Relaxed structures from a DFT study of interstitial F at the basal ⟨a⟩ edge dislocation in Ru (P63/mmc)

They can include metastable forms and reference structures, such as a clean host or a free molecule. Learned potentials proposed many of the starting structures, and made any amorphous part.

The defect in the perfect supercell (FRu256), relaxed in PBEsol with the first 20 atoms held:
257
Lattice="21.528 0 0 10.764 16.9908 0 0 0 9.3219" pbc="T T T"
Ru 12.11 2.124 0.775
Ru 22.874 10.619 0.775
Ru 22.874 14.867 0.775
Ru 10.764 4.248 1.555
Ru 13.455 4.248 1.555
Ru 21.528 10.619 3.106
Ru 24.219 10.619 3.106
Ru 12.11 0 3.886
Ru 12.11 4.248 3.886
Ru 22.874 12.743 3.886
Ru 12.11 2.124 5.436
Ru 22.874 10.619 5.436
Ru 22.874 14.867 5.436
Ru 10.764 4.248 6.216
Ru 13.455 4.248 6.216
Ru 21.528 10.619 7.767
Ru 24.219 10.619 7.767
Ru 12.11 0 8.547
Ru 12.11 4.248 8.547
Ru 22.874 12.743 8.547
Ru 12.108 14.758 0.483
Ru 4.053 2.143 0.765
Ru 6.737 2.127 0.772
Ru 9.423 2.125 0.773
Ru 14.795 2.126 0.774
Ru 17.481 2.127 0.773
Ru 20.166 2.143 0.766
Ru 22.873 2.143 0.758
Ru 4.037 6.376 0.773
Ru 6.727 6.371 0.773
Ru 9.419 6.369 0.774
Ru 12.109 6.369 0.773
Ru 14.799 6.369 0.774
Ru 17.491 6.372 0.773
Ru 20.181 6.376 0.773
Ru 22.873 6.379 0.771
Ru 9.416 10.622 0.771
Ru 12.109 10.617 0.769
Ru 14.802 10.622 0.771
Ru 17.497 10.616 0.772
Ru 20.184 10.618 0.774
Ru 25.563 10.617 0.774
Ru 28.248 10.615 0.772
Ru 14.81 14.862 0.765
Ru 17.506 14.869 0.779
Ru 20.189 14.867 0.775
Ru 25.558 14.866 0.776
Ru 28.241 14.869 0.78
Ru 30.935 14.862 0.766
Ru 5.392 0.008 1.548
Ru 18.827 0.008 1.548
Ru 2.767 0.112 1.509
Ru 21.454 0.111 1.51
Ru 8.074 8.488 1.55
Ru 16.146 8.489 1.55
Ru 10.75 12.734 1.542
Ru 13.468 12.735 1.541
Ru 16.159 12.734 1.548
Ru 29.589 12.733 1.548
Ru 8.086 0.002 1.556
Ru 10.767 0 1.555
Ru 13.452 0 1.554
Ru 16.133 0.001 1.557
Ru 8.076 4.249 1.553
Ru 16.144 4.249 1.553
Ru 5.387 4.251 1.553
Ru 18.832 4.251 1.553
Ru 21.527 4.26 1.553
Ru 24.22 4.259 1.552
Ru 5.382 8.494 1.553
Ru 10.764 8.494 1.552
Ru 13.455 8.494 1.552
Ru 18.838 8.495 1.553
Ru 21.528 8.501 1.554
Ru 24.219 8.5 1.554
Ru 18.847 12.742 1.557
Ru 21.532 12.743 1.556
Ru 24.217 12.744 1.556
Ru 26.9 12.742 1.557
F 12.107 15.457 2.329
Ru 2.706 2.147 3.109
Ru 5.395 2.133 3.106
Ru 8.08 2.128 3.104
Ru 10.766 2.124 3.104
Ru 13.452 2.124 3.104
Ru 16.138 2.128 3.104
Ru 18.824 2.133 3.106
Ru 21.512 2.147 3.109
Ru 5.382 6.377 3.104
Ru 8.072 6.371 3.104
Ru 10.763 6.368 3.104
Ru 13.455 6.367 3.103
Ru 16.145 6.371 3.103
Ru 18.837 6.377 3.104
Ru 21.526 6.379 3.104
Ru 24.22 6.378 3.104
Ru 8.054 10.605 3.097
Ru 10.759 10.615 3.101
Ru 13.458 10.615 3.1
Ru 16.163 10.606 3.097
Ru 18.843 10.616 3.105
Ru 26.902 10.615 3.105
Ru 16.19 14.867 3.111
Ru 18.866 14.866 3.106
Ru 21.533 14.868 3.106
Ru 24.214 14.868 3.106
Ru 26.88 14.865 3.107
Ru 29.556 14.867 3.111
Ru 10.504 14.755 3.236
Ru 13.711 14.761 3.237
Ru 4.059 0.023 3.886
Ru 6.748 0.004 3.883
Ru 9.427 0.002 3.886
Ru 14.793 0.002 3.886
Ru 17.472 0.004 3.884
Ru 20.162 0.022 3.886
Ru 9.421 4.248 3.885
Ru 14.799 4.248 3.885
Ru 4.041 4.253 3.885
Ru 6.731 4.252 3.885
Ru 17.488 4.252 3.885
Ru 20.178 4.253 3.885
Ru 22.873 4.26 3.883
Ru 6.726 8.492 3.885
Ru 9.416 8.489 3.883
Ru 12.11 8.492 3.88
Ru 14.803 8.49 3.882
Ru 17.494 8.492 3.885
Ru 20.184 8.496 3.884
Ru 22.873 8.5 3.885
Ru 25.563 8.495 3.884
Ru 9.368 12.679 3.9
Ru 12.109 12.735 3.884
Ru 14.847 12.681 3.898
Ru 17.516 12.733 3.886
Ru 20.192 12.74 3.888
Ru 25.555 12.74 3.888
Ru 28.231 12.733 3.888
Ru 1.347 0.116 3.958
Ru 4.048 2.134 5.436
Ru 6.734 2.127 5.434
Ru 9.422 2.126 5.435
Ru 14.796 2.125 5.435
Ru 17.483 2.127 5.434
Ru 20.17 2.134 5.437
Ru 22.873 2.145 5.446
Ru 6.727 6.371 5.435
Ru 9.418 6.369 5.435
Ru 12.109 6.368 5.434
Ru 14.801 6.369 5.434
Ru 17.491 6.371 5.435
Ru 20.181 6.379 5.434
Ru 22.873 6.379 5.435
Ru 25.565 6.378 5.434
Ru 9.41 10.602 5.443
Ru 12.109 10.618 5.427
Ru 14.808 10.603 5.443
Ru 17.497 10.613 5.436
Ru 20.186 10.618 5.436
Ru 25.561 10.617 5.436
Ru 28.248 10.613 5.436
Ru 12.108 14.863 5.417
Ru 14.847 14.864 5.434
Ru 17.513 14.866 5.441
Ru 20.191 14.868 5.437
Ru 25.554 14.867 5.439
Ru 28.234 14.866 5.441
Ru 30.899 14.864 5.435
Ru 2.699 0.009 6.203
Ru 5.398 0.003 6.218
Ru 8.081 0.002 6.216
Ru 10.767 0.001 6.217
Ru 13.451 0.001 6.218
Ru 16.138 0.002 6.217
Ru 18.822 0.004 6.218
Ru 21.521 0.01 6.203
Ru 8.076 4.248 6.215
Ru 16.144 4.248 6.215
Ru 5.386 4.253 6.215
Ru 18.832 4.253 6.215
Ru 21.526 4.255 6.214
Ru 24.221 4.255 6.214
Ru 5.38 8.494 6.216
Ru 8.07 8.491 6.215
Ru 10.766 8.486 6.212
Ru 13.453 8.486 6.212
Ru 16.149 8.491 6.215
Ru 18.838 8.495 6.215
Ru 21.528 8.498 6.215
Ru 24.219 8.497 6.215
Ru 10.755 12.728 6.198
Ru 13.463 12.727 6.198
Ru 16.165 12.735 6.223
Ru 18.847 12.741 6.217
Ru 21.532 12.743 6.218
Ru 24.216 12.742 6.218
Ru 26.901 12.741 6.217
Ru 29.582 12.734 6.224
Ru 10.748 14.87 7.727
Ru 13.47 14.869 7.728
Ru 2.695 2.134 7.76
Ru 5.391 2.128 7.763
Ru 8.078 2.125 7.765
Ru 10.765 2.125 7.766
Ru 13.452 2.125 7.765
Ru 16.141 2.125 7.766
Ru 18.827 2.128 7.763
Ru 21.523 2.134 7.76
Ru 5.382 6.373 7.765
Ru 8.072 6.369 7.765
Ru 10.763 6.369 7.765
Ru 13.454 6.369 7.765
Ru 16.145 6.369 7.765
Ru 18.836 6.373 7.765
Ru 21.528 6.379 7.764
Ru 24.218 6.379 7.764
Ru 8.064 10.613 7.766
Ru 10.753 10.605 7.756
Ru 13.465 10.605 7.756
Ru 16.154 10.614 7.766
Ru 18.841 10.618 7.766
Ru 26.905 10.618 7.766
Ru 16.165 14.868 7.776
Ru 18.847 14.866 7.767
Ru 21.531 14.868 7.767
Ru 24.215 14.867 7.767
Ru 26.899 14.866 7.767
Ru 29.58 14.867 7.776
Ru 1.346 0.018 8.527
Ru 4.05 0.007 8.544
Ru 6.74 0.001 8.545
Ru 9.424 0 8.546
Ru 14.796 0 8.547
Ru 17.479 0.001 8.546
Ru 20.17 0.007 8.545
Ru 6.73 4.25 8.545
Ru 9.42 4.247 8.546
Ru 14.799 4.247 8.546
Ru 17.489 4.25 8.546
Ru 4.04 4.252 8.543
Ru 20.18 4.253 8.542
Ru 22.873 4.253 8.542
Ru 6.725 8.493 8.545
Ru 9.416 8.487 8.546
Ru 12.109 8.489 8.543
Ru 14.803 8.488 8.546
Ru 17.493 8.493 8.545
Ru 20.183 8.496 8.546
Ru 22.873 8.497 8.545
Ru 25.564 8.496 8.545
Ru 9.406 12.735 8.54
Ru 12.108 12.683 8.491
Ru 14.812 12.735 8.539
Ru 17.501 12.742 8.55
Ru 20.188 12.743 8.547
Ru 25.56 12.743 8.548
Ru 28.246 12.741 8.551

The defect in the perfect supercell (FRu256), relaxed in PBEsol with the first 16 atoms held:
257
Lattice="21.528 0 0 10.764 16.9908 0 0 0 9.3219" pbc="T T T"
Ru 22.874 10.619 0.775
Ru 25.565 10.619 0.775
Ru 13.455 0 1.555
Ru 13.455 4.248 1.555
Ru 24.219 12.743 1.555
Ru 13.455 2.124 3.106
Ru 24.219 10.619 3.106
Ru 24.219 14.867 3.106
Ru 22.874 10.619 5.436
Ru 25.565 10.619 5.436
Ru 13.455 0 6.216
Ru 13.455 4.248 6.216
Ru 24.219 12.743 6.216
Ru 13.455 2.124 7.767
Ru 24.219 10.619 7.767
Ru 24.219 14.867 7.767
Ru 6.735 2.132 0.778
Ru 9.424 2.119 0.776
Ru 12.111 2.12 0.776
Ru 14.799 2.12 0.777
Ru 17.486 2.12 0.777
Ru 20.176 2.133 0.779
Ru 4.069 2.173 0.75
Ru 22.843 2.173 0.75
Ru 6.731 6.376 0.775
Ru 9.417 6.365 0.774
Ru 12.108 6.359 0.775
Ru 14.803 6.359 0.775
Ru 17.494 6.364 0.774
Ru 20.18 6.377 0.774
Ru 22.875 6.383 0.776
Ru 25.565 6.383 0.775
Ru 6.726 10.619 0.776
Ru 9.414 10.605 0.775
Ru 12.094 10.584 0.766
Ru 14.817 10.584 0.766
Ru 17.497 10.604 0.775
Ru 20.184 10.618 0.776
Ru 12.122 14.84 0.769
Ru 14.79 14.839 0.769
Ru 9.424 14.864 0.782
Ru 17.486 14.864 0.78
Ru 20.183 14.863 0.776
Ru 22.874 14.866 0.775
Ru 25.564 14.866 0.776
Ru 28.255 14.864 0.778
Ru 2.692 0.136 1.295
Ru 13.456 12.635 1.476
Ru 0.016 0.003 1.561
Ru 5.369 0.003 1.56
Ru 8.079 4.249 1.556
Ru 10.765 4.242 1.556
Ru 16.147 4.242 1.556
Ru 18.834 4.249 1.556
Ru 2.693 4.253 1.551
Ru 5.39 4.267 1.553
Ru 21.522 4.268 1.553
Ru 5.384 8.498 1.556
Ru 8.072 8.491 1.557
Ru 10.762 8.471 1.555
Ru 13.456 8.477 1.552
Ru 16.151 8.471 1.555
Ru 18.84 8.49 1.557
Ru 21.529 8.498 1.556
Ru 24.22 8.501 1.556
Ru 8.074 12.738 1.556
Ru 10.76 12.722 1.55
Ru 16.152 12.72 1.551
Ru 18.838 12.739 1.556
Ru 21.529 12.742 1.557
Ru 26.91 12.741 1.557
Ru 18.843 16.988 1.56
Ru 21.53 16.986 1.558
Ru 26.909 16.986 1.559
Ru 29.597 16.988 1.561
Ru 2.693 2.137 3.105
Ru 8.092 2.126 3.106
Ru 10.771 2.123 3.106
Ru 16.138 2.122 3.107
Ru 18.82 2.126 3.106
Ru 5.424 2.172 3.093
Ru 21.488 2.171 3.094
Ru 5.382 6.381 3.108
Ru 8.074 6.37 3.106
Ru 10.762 6.36 3.107
Ru 13.456 6.356 3.107
Ru 16.148 6.36 3.107
Ru 18.837 6.37 3.106
Ru 21.529 6.38 3.109
Ru 24.22 6.376 3.106
Ru 8.069 10.613 3.106
Ru 10.746 10.586 3.097
Ru 13.456 10.58 3.105
Ru 16.164 10.586 3.098
Ru 18.843 10.612 3.106
Ru 21.532 10.619 3.107
Ru 26.907 10.619 3.106
Ru 13.453 14.428 3.105
Ru 10.766 14.838 3.115
Ru 16.146 14.839 3.114
Ru 18.843 14.864 3.11
Ru 21.532 14.864 3.108
Ru 26.907 14.864 3.106
Ru 29.596 14.863 3.109
F 13.459 16.347 3.102
Ru 6.763 0.001 3.878
Ru 20.15 0.001 3.877
Ru 9.423 4.244 3.888
Ru 12.111 4.244 3.887
Ru 14.8 4.244 3.887
Ru 17.489 4.245 3.887
Ru 4.043 4.251 3.888
Ru 6.741 4.26 3.888
Ru 20.172 4.26 3.888
Ru 22.871 4.251 3.886
Ru 6.728 8.497 3.887
Ru 9.415 8.482 3.889
Ru 12.107 8.477 3.888
Ru 14.806 8.477 3.888
Ru 17.498 8.482 3.888
Ru 20.185 8.496 3.886
Ru 22.875 8.502 3.886
Ru 25.565 8.501 3.886
Ru 12.042 12.635 3.923
Ru 14.869 12.638 3.924
Ru 9.411 12.728 3.886
Ru 17.502 12.728 3.885
Ru 20.191 12.74 3.886
Ru 22.877 12.744 3.886
Ru 25.564 12.743 3.886
Ru 28.248 12.74 3.886
Ru 20.206 16.988 3.888
Ru 22.878 16.987 3.885
Ru 25.562 16.987 3.885
Ru 28.235 16.988 3.888
Ru 1.124 0.133 4.007
Ru 4.262 0.135 4.008
Ru 6.746 2.14 5.439
Ru 9.424 2.12 5.437
Ru 12.112 2.121 5.437
Ru 14.798 2.12 5.436
Ru 17.486 2.119 5.438
Ru 20.165 2.139 5.44
Ru 6.73 6.379 5.437
Ru 9.418 6.364 5.438
Ru 12.107 6.36 5.437
Ru 14.804 6.36 5.438
Ru 17.493 6.364 5.438
Ru 20.181 6.378 5.437
Ru 22.873 6.384 5.434
Ru 25.567 6.384 5.434
Ru 6.727 10.619 5.436
Ru 9.414 10.608 5.437
Ru 17.497 10.608 5.436
Ru 20.184 10.62 5.436
Ru 12.1 14.839 5.424
Ru 14.811 14.84 5.424
Ru 9.416 14.858 5.436
Ru 17.495 14.857 5.435
Ru 20.187 14.864 5.437
Ru 22.874 14.867 5.437
Ru 25.564 14.867 5.438
Ru 28.251 14.864 5.439
Ru 4.05 2.172 5.472
Ru 22.862 2.171 5.471
Ru 12.108 10.585 5.454
Ru 14.803 10.584 5.455
Ru 2.692 0.004 6.182
Ru 5.404 0.004 6.228
Ru 21.509 0.004 6.227
Ru 8.079 4.248 6.219
Ru 10.766 4.241 6.218
Ru 16.146 4.24 6.218
Ru 18.833 4.249 6.219
Ru 5.393 4.264 6.221
Ru 21.52 4.263 6.221
Ru 24.221 4.27 6.216
Ru 5.384 8.501 6.217
Ru 8.072 8.493 6.219
Ru 10.76 8.48 6.219
Ru 13.456 8.468 6.219
Ru 16.153 8.479 6.219
Ru 18.839 8.492 6.218
Ru 21.528 8.5 6.217
Ru 24.22 8.5 6.217
Ru 8.072 12.741 6.218
Ru 10.757 12.727 6.218
Ru 13.455 12.721 6.218
Ru 16.155 12.728 6.218
Ru 18.84 12.741 6.218
Ru 21.531 12.742 6.219
Ru 26.909 12.741 6.218
Ru 18.849 16.985 6.224
Ru 21.533 16.989 6.22
Ru 26.906 16.988 6.22
Ru 29.591 16.986 6.223
Ru 2.692 2.147 7.757
Ru 5.4 2.135 7.767
Ru 8.081 2.121 7.767
Ru 10.767 2.119 7.768
Ru 16.143 2.118 7.768
Ru 18.831 2.12 7.768
Ru 21.512 2.135 7.767
Ru 5.385 6.379 7.768
Ru 8.075 6.37 7.767
Ru 10.763 6.361 7.768
Ru 13.456 6.356 7.77
Ru 16.149 6.361 7.768
Ru 18.837 6.37 7.768
Ru 21.526 6.378 7.767
Ru 24.22 6.386 7.767
Ru 8.072 10.617 7.767
Ru 10.76 10.605 7.767
Ru 13.456 10.597 7.768
Ru 16.153 10.605 7.767
Ru 18.839 10.617 7.767
Ru 21.529 10.621 7.767
Ru 26.91 10.621 7.768
Ru 10.761 14.864 7.764
Ru 13.456 14.861 7.756
Ru 16.15 14.864 7.764
Ru 18.841 14.863 7.771
Ru 21.53 14.863 7.769
Ru 26.908 14.864 7.768
Ru 29.599 14.864 7.771
Ru 1.319 0.003 8.524
Ru 4.065 0.004 8.524
Ru 9.421 4.242 8.549
Ru 12.11 4.24 8.548
Ru 14.802 4.239 8.547
Ru 17.491 4.241 8.548
Ru 4.041 4.267 8.54
Ru 6.735 4.253 8.548
Ru 20.177 4.253 8.547
Ru 22.871 4.267 8.539
Ru 6.729 8.498 8.548
Ru 9.417 8.487 8.547
Ru 12.109 8.474 8.545
Ru 14.803 8.475 8.544
Ru 17.495 8.486 8.547
Ru 20.184 8.498 8.547
Ru 22.874 8.502 8.547
Ru 25.567 8.502 8.547
Ru 12.107 12.725 8.54
Ru 14.806 12.726 8.539
Ru 20.186 12.741 8.547
Ru 22.875 12.743 8.547
Ru 25.565 12.742 8.547
Ru 28.255 12.741 8.547
Ru 20.19 16.988 8.547
Ru 22.877 16.988 8.547
Ru 25.563 16.988 8.547
Ru 28.25 16.988 8.547
Ru 6.741 -0.002 8.56
Ru 9.416 12.738 8.554
Ru 17.497 12.738 8.555
Ru 30.935 16.988 8.56
